Relaxed structures from a DFT study of Mo on W's site in free-standing monolayer 2H-WSe2

They can include metastable forms and reference structures, such as a clean host or a free molecule. Learned potentials proposed many of the starting structures, and made any amorphous part.

A slab (MoSe72W35, charge +2), relaxed in r2SCAN+rVV10:
108
Lattice="19.7951 0 0 -9.8975 17.143 0 0 0 19" pbc="T T F"
Se -0.004 1.907 7.833
Se 3.299 1.906 7.835
Se 6.599 1.9 7.833
Se 9.893 1.906 7.832
Se 13.2 1.908 7.831
Se 16.5 1.899 7.833
Se -1.646 4.767 7.832
Se 1.651 4.76 7.831
Se 4.943 4.762 7.832
Se 8.25 4.765 7.832
Se 11.548 4.758 7.832
Se 14.842 4.762 7.831
Se -3.298 7.615 7.831
Se -0.005 7.621 7.832
Se 3.302 7.623 7.832
Se 6.6 7.615 7.832
Se 9.893 7.62 7.832
Se 13.199 7.622 7.832
Se -4.953 10.477 7.832
Se -1.647 10.48 7.832
Se 1.651 10.472 7.832
Se 4.944 10.476 7.831
Se 8.251 10.48 7.832
Se 11.548 10.473 7.832
Se -6.593 13.336 7.832
Se -3.297 13.329 7.832
Se -0.005 13.334 7.832
Se 3.301 13.336 7.831
Se 6.598 13.328 7.831
Se 9.893 13.338 7.834
Se -8.244 16.185 7.834
Se -4.951 16.19 7.831
Se -1.647 16.194 7.832
Se 1.65 16.186 7.831
Se 4.943 16.19 7.832
Se 8.25 16.194 7.832
Mo 0.006 0.001 9.5
W 3.297 -0.001 9.5
W 9.904 0.001 9.5
W 13.191 0.005 9.499
W -1.649 2.863 9.499
W 1.642 2.855 9.5
W 4.953 2.857 9.5
W 8.243 2.862 9.5
W 11.545 2.851 9.499
W 14.853 2.857 9.499
W 0.007 5.717 9.499
W 3.295 5.72 9.5
W 6.595 5.708 9.5
W 9.903 5.715 9.5
W 13.193 5.719 9.499
W 16.493 5.71 9.499
W -4.943 8.572 9.499
W -1.654 8.577 9.499
W 1.647 8.566 9.5
W 4.955 8.572 9.5
W 8.244 8.577 9.5
W 11.544 8.566 9.5
W -6.602 11.433 9.5
W -3.301 11.423 9.5
W 0.006 11.429 9.5
W 3.295 11.433 9.499
W 6.595 11.422 9.499
W 9.903 11.431 9.5
W -8.246 14.282 9.5
W -4.941 14.286 9.5
W -1.653 14.29 9.5
W 1.647 14.28 9.499
W 4.953 14.285 9.499
W 8.24 14.295 9.499
W -3.302 17.137 9.5
W 6.598 17.133 9.499
Se -0.005 1.907 11.166
Se 3.298 1.906 11.166
Se 6.599 1.9 11.168
Se 9.893 1.906 11.167
Se 13.2 1.908 11.167
Se 16.5 1.899 11.165
Se -1.647 4.767 11.167
Se 1.651 4.76 11.169
Se 4.943 4.762 11.168
Se 8.25 4.765 11.168
Se 11.549 4.758 11.167
Se 14.842 4.762 11.167
Se -3.298 7.615 11.167
Se -0.005 7.621 11.167
Se 3.302 7.623 11.168
Se 6.6 7.615 11.168
Se 9.893 7.62 11.167
Se 13.199 7.622 11.167
Se -4.953 10.477 11.168
Se -1.647 10.48 11.168
Se 1.651 10.472 11.167
Se 4.944 10.477 11.167
Se 8.251 10.481 11.167
Se 11.548 10.473 11.167
Se -6.594 13.336 11.168
Se -3.297 13.329 11.168
Se -0.004 13.334 11.168
Se 3.301 13.336 11.167
Se 6.598 13.328 11.167
Se 9.892 13.338 11.165
Se -8.245 16.185 11.166
Se -4.951 16.19 11.169
Se -1.646 16.194 11.168
Se 1.651 16.186 11.167
Se 4.943 16.19 11.166
Se 8.25 16.194 11.166

A slab (MoSe72W35, charge +1, net moment 1 μB), relaxed in r2SCAN+rVV10:
108
Lattice="19.7951 0 0 -9.8975 17.143 0 0 0 19" pbc="T T F"
Se 0 1.906 7.837
Se 3.298 1.903 7.839
Se 6.598 1.902 7.837
Se 9.894 1.906 7.834
Se 13.199 1.908 7.831
Se 16.502 1.902 7.834
Se -1.648 4.765 7.835
Se 1.65 4.76 7.836
Se 4.945 4.76 7.838
Se 8.247 4.764 7.836
Se 11.547 4.761 7.833
Se 14.845 4.762 7.833
Se -3.299 7.618 7.834
Se -0.003 7.618 7.835
Se 3.299 7.619 7.836
Se 6.598 7.616 7.835
Se 9.894 7.619 7.834
Se 13.197 7.622 7.834
Se -4.952 10.476 7.834
Se -1.649 10.477 7.834
Se 1.65 10.473 7.833
Se 4.946 10.475 7.833
Se 8.248 10.479 7.833
Se 11.547 10.475 7.833
Se -6.595 13.334 7.834
Se -3.298 13.331 7.834
Se -0.003 13.332 7.833
Se 3.299 13.334 7.831
Se 6.598 13.331 7.83
Se 9.896 13.337 7.834
Se -8.241 16.186 7.837
Se -4.947 16.188 7.835
Se -1.648 16.192 7.834
Se 1.65 16.189 7.831
Se 4.946 16.19 7.83
Se 8.252 16.194 7.835
Mo 0.007 -0.001 9.501
W 9.902 0 9.499
W 13.195 0.003 9.496
W -1.645 2.86 9.501
W 1.645 2.855 9.504
W 4.951 2.855 9.504
W 8.246 2.86 9.502
W 11.546 2.855 9.499
W 14.851 2.856 9.498
W 0.003 5.714 9.502
W 3.297 5.716 9.504
W 6.595 5.711 9.503
W 9.9 5.715 9.501
W 13.195 5.717 9.499
W 16.494 5.713 9.5
W -4.946 8.571 9.5
W -1.652 8.574 9.501
W 1.647 8.568 9.501
W 4.951 8.571 9.501
W 8.246 8.575 9.5
W 11.544 8.57 9.5
W -6.6 11.43 9.501
W -3.301 11.425 9.5
W 0.003 11.428 9.499
W 3.297 11.431 9.499
W 6.595 11.427 9.498
W 9.899 11.431 9.499
W -8.245 14.284 9.501
W -4.944 14.284 9.502
W -1.65 14.288 9.5
W 1.648 14.283 9.497
W 4.95 14.286 9.496
W 8.243 14.291 9.498
W -6.597 17.138 9.504
W -3.299 17.139 9.502
W 6.598 17.136 9.497
Se -0.002 1.904 11.167
Se 3.298 1.903 11.169
Se 6.6 1.902 11.169
Se 9.897 1.905 11.166
Se 13.199 1.906 11.163
Se 16.5 1.9 11.163
Se -1.649 4.765 11.167
Se 1.649 4.76 11.17
Se 4.946 4.761 11.17
Se 8.249 4.764 11.168
Se 11.548 4.76 11.166
Se 14.844 4.761 11.165
Se -3.299 7.617 11.167
Se -0.003 7.619 11.168
Se 3.3 7.621 11.168
Se 6.599 7.618 11.167
Se 9.894 7.62 11.167
Se 13.196 7.621 11.166
Se -4.952 10.476 11.167
Se -1.649 10.478 11.166
Se 1.651 10.475 11.166
Se 4.946 10.477 11.166
Se 8.247 10.481 11.165
Se 11.546 10.475 11.166
Se -6.595 13.333 11.168
Se -3.296 13.33 11.167
Se 0 13.333 11.165
Se 3.3 13.336 11.164
Se 6.597 13.332 11.164
Se 9.893 13.337 11.164
Se -8.243 16.185 11.168
Se -4.946 16.187 11.17
Se -1.645 16.192 11.167
Se 1.652 16.189 11.164
Se 4.945 16.19 11.163
Se 8.249 16.192 11.162

A slab (MoSe72W35), relaxed in r2SCAN+rVV10:
108
Lattice="19.7951 0 0 -9.8975 17.143 0 0 0 19" pbc="T T F"
Se 0.002 1.906 7.837
Se 3.298 1.902 7.837
Se 6.598 1.904 7.835
Se 9.897 1.905 7.834
Se 13.198 1.905 7.834
Se 16.5 1.903 7.837
Se -1.65 4.763 7.835
Se 1.649 4.763 7.836
Se 4.947 4.761 7.835
Se 8.247 4.762 7.835
Se 11.546 4.762 7.835
Se 14.846 4.761 7.835
Se -3.3 7.619 7.835
Se -0.001 7.619 7.835
Se 3.298 7.618 7.835
Se 6.597 7.619 7.835
Se 9.896 7.619 7.834
Se 13.195 7.619 7.835
Se -4.948 10.475 7.834
Se -1.649 10.475 7.834
Se 1.65 10.475 7.835
Se 4.948 10.476 7.834
Se 8.247 10.477 7.835
Se 11.546 10.477 7.835
Se -6.594 13.331 7.835
Se -3.297 13.332 7.834
Se 0.001 13.332 7.834
Se 3.299 13.333 7.834
Se 6.597 13.334 7.834
Se 9.899 13.337 7.835
Se -8.241 16.188 7.836
Se -4.944 16.188 7.834
Se -1.648 16.19 7.834
Se 1.65 16.191 7.834
Se 4.948 16.19 7.834
Se 8.25 16.191 7.837
Mo 0.005 0 9.5
W 6.601 -0.001 9.5
W 9.899 0 9.499
W 13.197 0 9.499
W -1.643 2.858 9.5
W 1.647 2.858 9.501
W 4.948 2.856 9.5
W 8.248 2.857 9.5
W 11.547 2.857 9.499
W 14.848 2.856 9.499
W -3.301 5.714 9.5
W -0.001 5.716 9.5
W 3.299 5.714 9.501
W 6.597 5.714 9.5
W 9.896 5.715 9.5
W 13.196 5.714 9.499
W -4.949 8.571 9.499
W -1.65 8.571 9.5
W 1.649 8.571 9.5
W 4.947 8.572 9.5
W 8.247 8.572 9.5
W 11.545 8.571 9.499
W -6.597 11.427 9.499
W -3.299 11.427 9.499
W 0 11.428 9.499
W 3.299 11.429 9.5
W 6.597 11.428 9.499
W 9.897 11.431 9.499
W -8.241 14.287 9.499
W -4.945 14.284 9.5
W -1.648 14.285 9.499
W 1.65 14.285 9.499
W 4.948 14.286 9.499
W 8.247 14.288 9.499
W -6.595 17.136 9.5
W 6.6 17.138 9.499
Se 0.001 1.905 11.164
Se 3.298 1.902 11.164
Se 6.599 1.904 11.165
Se 9.898 1.905 11.164
Se 13.197 1.905 11.164
Se 16.5 1.903 11.162
Se -1.65 4.763 11.165
Se 1.648 4.763 11.166
Se 4.948 4.761 11.165
Se 8.247 4.762 11.165
Se 11.546 4.762 11.164
Se 14.846 4.761 11.165
Se -3.3 7.619 11.165
Se -0.001 7.619 11.166
Se 3.298 7.619 11.165
Se 6.598 7.619 11.165
Se 9.896 7.619 11.165
Se 13.195 7.619 11.164
Se -4.948 10.475 11.165
Se -1.649 10.476 11.164
Se 1.65 10.476 11.165
Se 4.948 10.476 11.165
Se 8.247 10.477 11.164
Se 11.546 10.477 11.164
Se -6.594 13.331 11.165
Se -3.296 13.331 11.165
Se 0.002 13.333 11.165
Se 3.299 13.333 11.164
Se 6.597 13.334 11.164
Se 9.899 13.337 11.164
Se -8.242 16.188 11.164
Se -4.943 16.187 11.166
Se -1.647 16.189 11.165
Se 1.65 16.19 11.164
Se 4.949 16.19 11.165
Se 8.25 16.19 11.162

A slab (MoSe72W35), relaxed in HSE06:
108
Lattice="19.7233 0 0 -9.8616 17.0809 0 0 0 19" pbc="T T F"
Se 0.001 1.896 7.842
Se 3.285 1.895 7.841
Se 6.574 1.898 7.839
Se 9.862 1.898 7.839
Se 13.15 1.898 7.839
Se 16.44 1.896 7.841
Se -1.643 4.746 7.839
Se 1.643 4.746 7.839
Se 4.93 4.744 7.84
Se 8.218 4.745 7.839
Se 11.505 4.745 7.839
Se 14.793 4.744 7.839
Se -3.287 7.591 7.839
Se 0 7.592 7.839
Se 3.287 7.591 7.839
Se 6.574 7.592 7.84
Se 9.861 7.592 7.839
Se 13.148 7.591 7.839
Se -4.93 10.437 7.838
Se -1.643 10.438 7.839
Se 1.644 10.438 7.839
Se 4.931 10.438 7.839
Se 8.218 10.439 7.84
Se 11.505 10.439 7.839
Se -6.572 13.284 7.839
Se -3.285 13.284 7.838
Se 0.002 13.285 7.838
Se 3.288 13.285 7.839
Se 6.574 13.286 7.839
Se 9.863 13.289 7.84
Se -8.217 16.132 7.842
Se -4.928 16.13 7.839
Se -1.642 16.132 7.839
Se 1.645 16.132 7.839
Se 4.931 16.131 7.838
Se 8.222 16.134 7.842
Mo 0.002 0 9.5
W 6.576 -0.001 9.5
W 9.863 0 9.5
W 13.15 0 9.5
W -1.638 2.847 9.5
W 1.64 2.847 9.5
W 4.93 2.846 9.501
W 8.218 2.847 9.5
W 11.506 2.847 9.5
W 14.795 2.846 9.5
W -3.288 5.694 9.5
W 0 5.695 9.5
W 3.287 5.694 9.501
W 6.574 5.693 9.501
W 9.861 5.694 9.5
W 13.149 5.693 9.5
W -4.931 8.54 9.5
W -1.643 8.54 9.5
W 1.644 8.54 9.5
W 4.931 8.541 9.501
W 8.218 8.541 9.501
W 11.505 8.541 9.5
W -6.573 11.386 9.5
W -3.286 11.386 9.5
W 0.001 11.387 9.5
W 3.288 11.387 9.5
W 6.574 11.387 9.5
W 9.862 11.39 9.5
W -8.213 14.237 9.5
W -4.928 14.233 9.5
W -1.642 14.233 9.5
W 1.645 14.234 9.5
W 4.93 14.234 9.5
W 8.217 14.238 9.5
W -6.574 17.076 9.5
W 6.577 17.076 9.499
Se 0.001 1.895 11.158
Se 3.285 1.895 11.16
Se 6.574 1.897 11.161
Se 9.862 1.898 11.161
Se 13.15 1.898 11.161
Se 16.44 1.896 11.159
Se -1.643 4.746 11.162
Se 1.643 4.745 11.162
Se 4.93 4.744 11.162
Se 8.218 4.745 11.161
Se 11.505 4.745 11.161
Se 14.793 4.744 11.161
Se -3.287 7.592 11.161
Se 0 7.592 11.162
Se 3.287 7.591 11.162
Se 6.574 7.592 11.161
Se 9.861 7.592 11.162
Se 13.149 7.591 11.161
Se -4.93 10.438 11.161
Se -1.643 10.438 11.161
Se 1.644 10.438 11.161
Se 4.931 10.439 11.162
Se 8.218 10.44 11.161
Se 11.505 10.439 11.161
Se -6.571 13.284 11.161
Se -3.285 13.284 11.161
Se 0.001 13.285 11.161
Se 3.288 13.285 11.161
Se 6.574 13.286 11.161
Se 9.863 13.289 11.16
Se -8.218 16.132 11.158
Se -4.928 16.13 11.161
Se -1.642 16.131 11.161
Se 1.645 16.132 11.161
Se 4.931 16.131 11.161
Se 8.222 16.134 11.157

A slab (MoSe72W35, charge -1, net moment 1 μB), relaxed in r2SCAN+rVV10:
108
Lattice="19.7951 0 0 -9.8975 17.143 0 0 0 19" pbc="T T F"
Se 0.001 1.909 7.841
Se 3.299 1.904 7.834
Se 6.599 1.905 7.839
Se 9.898 1.905 7.835
Se 13.197 1.905 7.839
Se 16.498 1.904 7.834
Se -1.648 4.764 7.838
Se 1.65 4.764 7.838
Se 4.949 4.762 7.839
Se 8.248 4.762 7.838
Se 11.548 4.762 7.837
Se 14.847 4.762 7.839
Se -3.298 7.621 7.838
Se 0 7.622 7.834
Se 3.299 7.621 7.838
Se 6.599 7.619 7.835
Se 9.898 7.62 7.838
Se 13.197 7.619 7.835
Se -4.947 10.477 7.838
Se -1.649 10.477 7.837
Se 1.65 10.477 7.837
Se 4.948 10.476 7.838
Se 8.248 10.476 7.839
Se 11.548 10.476 7.839
Se -6.596 13.333 7.839
Se -3.297 13.332 7.835
Se 0 13.333 7.837
Se 3.297 13.332 7.834
Se 6.597 13.333 7.838
Se 9.898 13.335 7.834
Se -8.244 16.189 7.841
Se -4.947 16.189 7.839
Se -1.648 16.189 7.838
Se 1.649 16.189 7.838
Se 4.948 16.189 7.838
Se 8.245 16.188 7.841
Mo 0.001 0 9.5
W 3.303 0.004 9.5
W 6.6 -0.001 9.5
W 9.898 0.003 9.5
W 13.196 -0.002 9.5
W 16.493 0.004 9.5
W 1.655 2.858 9.5
W 4.944 2.854 9.5
W 8.252 2.856 9.5
W 11.544 2.856 9.5
W 14.852 2.854 9.5
W 18.141 2.858 9.5
W -3.298 5.716 9.5
W 0.001 5.722 9.5
W 3.299 5.716 9.5
W 6.6 5.718 9.5
W 9.898 5.714 9.5
W 13.196 5.718 9.5
W -1.645 8.572 9.5
W 1.646 8.572 9.5
W 4.952 8.57 9.5
W 8.246 8.569 9.5
W 11.55 8.569 9.5
W 14.844 8.57 9.5
W -6.596 11.428 9.5
W -3.296 11.432 9.5
W 0 11.429 9.5
W 3.297 11.432 9.5
W 6.597 11.428 9.5
W 9.898 11.434 9.5
W -4.942 14.282 9.5
W -1.651 14.282 9.5
W 1.651 14.282 9.5
W 4.943 14.282 9.5
W 8.25 14.281 9.5
W 11.546 14.281 9.5
Se 0.001 1.909 11.158
Se 3.298 1.904 11.165
Se 6.599 1.905 11.161
Se 9.898 1.905 11.165
Se 13.197 1.905 11.161
Se 16.498 1.904 11.165
Se -1.648 4.764 11.161
Se 1.65 4.764 11.161
Se 4.949 4.762 11.161
Se 8.248 4.762 11.162
Se 11.548 4.762 11.162
Se 14.847 4.762 11.161
Se -3.298 7.62 11.162
Se 0 7.622 11.165
Se 3.299 7.62 11.162
Se 6.599 7.619 11.165
Se 9.898 7.62 11.162
Se 13.197 7.619 11.165
Se -4.947 10.476 11.162
Se -1.649 10.476 11.163
Se 1.65 10.476 11.163
Se 4.948 10.476 11.162
Se 8.248 10.476 11.161
Se 11.548 10.476 11.161
Se -6.596 13.333 11.162
Se -3.297 13.332 11.166
Se 0 13.333 11.163
Se 3.297 13.332 11.165
Se 6.597 13.333 11.161
Se 9.898 13.335 11.165
Se -8.244 16.189 11.159
Se -4.947 16.189 11.162
Se -1.648 16.189 11.162
Se 1.65 16.189 11.162
Se 4.948 16.189 11.161
Se 8.245 16.188 11.158

A slab (MoSe72W35, charge -1, net moment 1 μB), relaxed in HSE06:
108
Lattice="19.7233 0 0 -9.8616 17.0809 0 0 0 19" pbc="T T F"
Se 0.001 1.899 7.848
Se 3.288 1.898 7.836
Se 6.575 1.897 7.842
Se 9.862 1.898 7.839
Se 13.149 1.897 7.843
Se 16.436 1.898 7.836
Se -1.643 4.746 7.842
Se 1.642 4.746 7.842
Se 4.93 4.745 7.842
Se 8.217 4.744 7.841
Se 11.506 4.744 7.841
Se 14.793 4.745 7.843
Se -3.286 7.593 7.841
Se 0 7.595 7.838
Se 3.286 7.593 7.841
Se 6.574 7.591 7.839
Se 9.861 7.592 7.841
Se 13.149 7.591 7.839
Se -4.929 10.438 7.841
Se -1.643 10.438 7.84
Se 1.643 10.438 7.84
Se 4.929 10.439 7.841
Se 8.217 10.438 7.843
Se 11.505 10.438 7.843
Se -6.572 13.284 7.842
Se -3.284 13.283 7.838
Se 0 13.284 7.84
Se 3.284 13.284 7.838
Se 6.572 13.286 7.842
Se 9.862 13.285 7.836
Se -8.215 16.13 7.848
Se -4.929 16.13 7.842
Se -1.643 16.13 7.841
Se 1.643 16.13 7.841
Se 4.93 16.13 7.842
Se 8.218 16.132 7.849
Mo 0.003 0 9.5
W 3.294 0.007 9.5
W 9.862 0.002 9.5
W 16.43 0.009 9.5
W 1.654 2.848 9.5
W 4.926 2.844 9.5
W 8.221 2.847 9.5
W 11.502 2.847 9.5
W 14.798 2.844 9.5
W 18.07 2.848 9.5
W -3.286 5.697 9.5
W 0 5.702 9.5
W 3.285 5.696 9.5
W 6.575 5.696 9.5
W 9.862 5.694 9.5
W 13.147 5.696 9.5
W -1.641 8.541 9.5
W 1.64 8.542 9.5
W 4.932 8.539 9.5
W 8.216 8.538 9.5
W 11.507 8.538 9.5
W 14.791 8.539 9.5
W -6.571 11.387 9.5
W -3.285 11.389 9.5
W 0 11.387 9.5
W 3.284 11.389 9.5
W 6.571 11.388 9.5
W 9.861 11.393 9.5
W -4.923 14.23 9.5
W -1.644 14.23 9.5
W 1.644 14.231 9.5
W 4.924 14.23 9.5
W 8.223 14.224 9.5
W 11.502 14.224 9.5
W -3.285 17.078 9.5
W 3.286 17.078 9.5
Se 0.001 1.899 11.151
Se 3.288 1.898 11.163
Se 6.575 1.897 11.157
Se 9.862 1.898 11.161
Se 13.148 1.897 11.157
Se 16.436 1.898 11.164
Se -1.643 4.746 11.157
Se 1.642 4.746 11.158
Se 4.93 4.745 11.157
Se 8.217 4.744 11.159
Se 11.506 4.744 11.159
Se 14.793 4.746 11.157
Se -3.286 7.593 11.159
Se 0 7.595 11.162
Se 3.286 7.593 11.158
Se 6.574 7.591 11.161
Se 9.861 7.592 11.159
Se 13.149 7.592 11.161
Se -4.929 10.438 11.159
Se -1.643 10.438 11.159
Se 1.643 10.438 11.16
Se 4.929 10.439 11.159
Se 8.217 10.438 11.157
Se 11.506 10.438 11.157
Se -6.572 13.284 11.158
Se -3.284 13.283 11.162
Se 0 13.284 11.16
Se 3.284 13.284 11.162
Se 6.573 13.286 11.158
Se 9.862 13.285 11.164
Se -8.215 16.13 11.152
Se -4.929 16.13 11.157
Se -1.643 16.13 11.159
Se 1.643 16.13 11.159
Se 4.93 16.13 11.158
Se 8.219 16.131 11.151

A slab (MoSe72W35, charge -2), relaxed in r2SCAN+rVV10:
108
Lattice="19.7951 0 0 -9.8975 17.143 0 0 0 19" pbc="T T F"
Se -0.002 1.907 7.841
Se 3.296 1.905 7.824
Se 6.599 1.909 7.845
Se 9.896 1.907 7.826
Se 13.192 1.91 7.845
Se 16.495 1.906 7.823
Se -1.648 4.761 7.846
Se 1.645 4.761 7.845
Se 4.951 4.763 7.845
Se 8.247 4.763 7.837
Se 11.544 4.763 7.836
Se 14.84 4.763 7.845
Se -3.298 7.625 7.845
Se -0.002 7.624 7.825
Se 3.294 7.625 7.845
Se 6.597 7.619 7.826
Se 9.896 7.618 7.838
Se 13.194 7.619 7.827
Se -4.945 10.478 7.845
Se -1.65 10.478 7.837
Se 1.646 10.478 7.836
Se 4.941 10.478 7.845
Se 8.249 10.473 7.845
Se 11.543 10.474 7.844
Se -6.601 13.339 7.847
Se -3.297 13.332 7.824
Se -0.002 13.332 7.838
Se 3.293 13.332 7.824
Se 6.596 13.338 7.846
Se 9.895 13.336 7.823
Se -8.248 16.191 7.84
Se -4.954 16.189 7.846
Se -1.649 16.187 7.846
Se 1.645 16.187 7.844
Se 4.95 16.19 7.846
Se 8.245 16.191 7.84
Mo -0.002 0 9.5
W 3.29 0.02 9.5
W 6.596 0 9.5
W 9.896 0.019 9.5
W 13.193 0 9.5
W 16.502 0.02 9.5
W 1.661 2.843 9.5
W 4.929 2.848 9.5
W 14.862 2.848 9.5
W 18.13 2.842 9.5
W 8.265 2.859 9.5
W 11.527 2.86 9.5
W -3.301 5.716 9.5
W -0.001 5.739 9.5
W 3.297 5.716 9.5
W 6.607 5.732 9.5
W 9.897 5.713 9.5
W 13.184 5.73 9.5
W -1.631 8.575 9.5
W 1.628 8.576 9.5
W 4.963 8.563 9.5
W 8.237 8.555 9.5
W 11.554 8.557 9.5
W 14.829 8.564 9.5
W -6.6 11.429 9.5
W -3.29 11.446 9.5
W -0.001 11.428 9.5
W 3.284 11.445 9.5
W 6.596 11.428 9.5
W 9.896 11.45 9.5
W -4.928 14.274 9.5
W -1.66 14.268 9.501
W 1.657 14.269 9.5
W 4.926 14.275 9.5
W 8.266 14.284 9.5
W 11.524 14.285 9.5
Se -0.002 1.907 11.159
Se 3.296 1.905 11.176
Se 6.599 1.909 11.155
Se 9.896 1.907 11.174
Se 13.192 1.91 11.155
Se 16.495 1.905 11.176
Se -1.648 4.761 11.154
Se 1.645 4.761 11.155
Se 4.951 4.763 11.155
Se 8.247 4.764 11.163
Se 11.544 4.763 11.164
Se 14.84 4.763 11.155
Se -3.298 7.624 11.155
Se -0.002 7.624 11.176
Se 3.294 7.625 11.155
Se 6.597 7.62 11.174
Se 9.896 7.619 11.162
Se 13.194 7.619 11.174
Se -4.945 10.478 11.155
Se -1.65 10.478 11.164
Se 1.646 10.478 11.165
Se 4.941 10.478 11.155
Se 8.249 10.473 11.154
Se 11.543 10.474 11.155
Se -6.601 13.339 11.153
Se -3.298 13.332 11.177
Se -0.001 13.332 11.163
Se 3.294 13.332 11.176
Se 6.596 13.338 11.154
Se 9.895 13.336 11.176
Se -8.249 16.192 11.159
Se -4.954 16.189 11.155
Se -1.649 16.187 11.155
Se 1.645 16.187 11.156
Se 4.95 16.19 11.154
Se 8.245 16.191 11.159

A slab (MoSe72W35, charge -2, net moment 2 μB), relaxed in r2SCAN+rVV10:
108
Lattice="19.7951 0 0 -9.8975 17.143 0 0 0 19" pbc="T T F"
Se 0 1.908 7.845
Se 3.299 1.903 7.828
Se 6.598 1.905 7.843
Se 9.898 1.904 7.83
Se 13.198 1.905 7.843
Se 16.497 1.903 7.829
Se -1.647 4.763 7.842
Se 1.648 4.763 7.842
Se 4.95 4.76 7.842
Se 8.247 4.76 7.842
Se 11.549 4.76 7.842
Se 14.846 4.76 7.843
Se -3.298 7.621 7.842
Se 0.001 7.621 7.828
Se 3.3 7.621 7.842
Se 6.599 7.618 7.83
Se 9.898 7.62 7.842
Se 13.197 7.618 7.83
Se -4.946 10.474 7.842
Se -1.65 10.475 7.842
Se 1.651 10.475 7.842
Se 4.947 10.474 7.842
Se 8.25 10.476 7.842
Se 11.546 10.476 7.843
Se -6.595 13.334 7.842
Se -3.296 13.331 7.828
Se 0.001 13.334 7.842
Se 3.297 13.331 7.828
Se 6.596 13.334 7.843
Se 9.898 13.334 7.828
Se -8.243 16.187 7.845
Se -4.948 16.187 7.842
Se -1.647 16.188 7.842
Se 1.648 16.188 7.842
Se 4.949 16.187 7.842
Se 8.244 16.187 7.845
W 3.304 0.013 9.5
W 9.898 0.013 9.5
W 16.493 0.014 9.5
W 4.935 2.848 9.5
W 8.26 2.849 9.5
W 11.536 2.85 9.5
W 14.861 2.848 9.5
W 1.665 2.853 9.5
W 18.131 2.852 9.5
W -3.297 5.715 9.5
W 0.001 5.732 9.5
W 3.299 5.715 9.5
W 6.599 5.727 9.5
W 9.898 5.713 9.5
W 13.197 5.727 9.5
W -1.637 8.565 9.5
W 1.638 8.565 9.5
W 4.961 8.564 9.5
W 8.237 8.564 9.5
W 11.56 8.564 9.5
W 14.835 8.564 9.5
W -6.596 11.427 9.5
W -3.298 11.441 9.5
W 0.001 11.428 9.5
W 3.299 11.441 9.5
W 6.598 11.427 9.5
W 9.898 11.444 9.5
W -4.932 14.276 9.5
W -1.66 14.278 9.5
W 1.661 14.277 9.5
W 4.933 14.276 9.5
W 8.259 14.275 9.5
W 11.537 14.275 9.5
Mo -9.896 17.141 9.5
W -3.297 17.14 9.5
W 3.299 17.141 9.5
Se 0.001 1.908 11.154
Se 3.299 1.903 11.171
Se 6.598 1.905 11.157
Se 9.898 1.904 11.17
Se 13.198 1.905 11.157
Se 16.497 1.903 11.172
Se -1.646 4.763 11.158
Se 1.648 4.763 11.157
Se 4.95 4.76 11.157
Se 8.247 4.76 11.158
Se 11.549 4.76 11.158
Se 14.846 4.76 11.158
Se -3.299 7.621 11.158
Se 0.001 7.621 11.172
Se 3.3 7.621 11.158
Se 6.599 7.618 11.17
Se 9.898 7.62 11.158
Se 13.197 7.618 11.17
Se -4.946 10.474 11.158
Se -1.65 10.475 11.158
Se 1.651 10.475 11.158
Se 4.947 10.474 11.158
Se 8.25 10.475 11.157
Se 11.546 10.476 11.157
Se -6.595 13.334 11.157
Se -3.296 13.331 11.171
Se 0 13.334 11.158
Se 3.297 13.331 11.172
Se 6.596 13.334 11.158
Se 9.898 13.334 11.171
Se -8.243 16.187 11.154
Se -4.948 16.187 11.158
Se -1.647 16.188 11.158
Se 1.648 16.189 11.158
Se 4.949 16.187 11.158
Se 8.245 16.187 11.155
